YCo2Zn (Pmma)

YCo2Zn was built from YNi2Zn (Pmma; itself a constructed crystal) by replacing Ni by Co.

Method
Structure relaxed by r2SCAN in the program VASP. Also run on that structure: PBEsol+SOC (VASP). Relaxed separately: PBEsol (VASP) and the machine-learned potential SevenNet-0.

Computing times, on virtual CPUs of a shared Intel Xeon server
Method | k-points | One run
r2SCAN (VASP) | 8×10×6 | 4.6 min on 16 CPUs
PBEsol (VASP) | 8×10×6 | 2.9 min on 6 CPUs
PBEsol+SOC (VASP) | 8×10×6 | 5.4 min on 12 CPUs
SevenNet-0 | n/a | under 1 s on 1 CPU
One run is the wall time to compute the 8-atom cell from scratch, at fixed geometry with those k-points, plus any analysis of its bands, orbitals and charges, which differs between methods.

r2SCAN tends to overstate a metal's moments. The density of states is a broadened average over interpolated bands, and can be 20% or more from the value at the Fermi level itself. Bulk YCo2Zn was computed with parallel spins. At its relaxed geometry under PBEsol, one antiparallel start ends about 65 meV per magnetic atom higher, and no other order was tried. That test may not hold for r2SCAN, which finds much larger moments.

Structure
The crystal is orthorhombic (Pmma). Its primitive cell in POSCAR format:
YCo2Zn
1.0
4.8891 0 0
0 0 -3.8882
0 6.8875 0
Co Zn Y
4 2 2
Direct
0.5 0.5 0
0 0.5 0
0.75 0 0.9124
0.25 0 0.0876
0.75 0.5 0.6593
0.25 0.5 0.3407
0.75 0 0.3147
0.25 0 0.6853

Properties
Property | r2SCAN | PBEsol | PBEsol+SOC | SevenNet-0
Formation energy (eV/atom) | −0.266 | −0.239 | n/a | −0.262
Spin moment per atom (μB) | 0.75 | 0.52 | 0.62 | n/a
Volume per atom (Å³) | 16.37 | 15.53 | n/a | 16.01
Bulk modulus (GPa) | n/a | n/a | n/a | 77
Density of states at E_F (states/eV per atom) | 0.52 | 1.22 | 1.17 | n/a

It has no band gap in r2SCAN, and the states at the Fermi level are mainly Co d. OFR2 in the program VASP has no result, as it failed a test of convergence.

Stability
At 0 K, SevenNet-0 finds no imaginary vibration in a supercell of 64 atoms.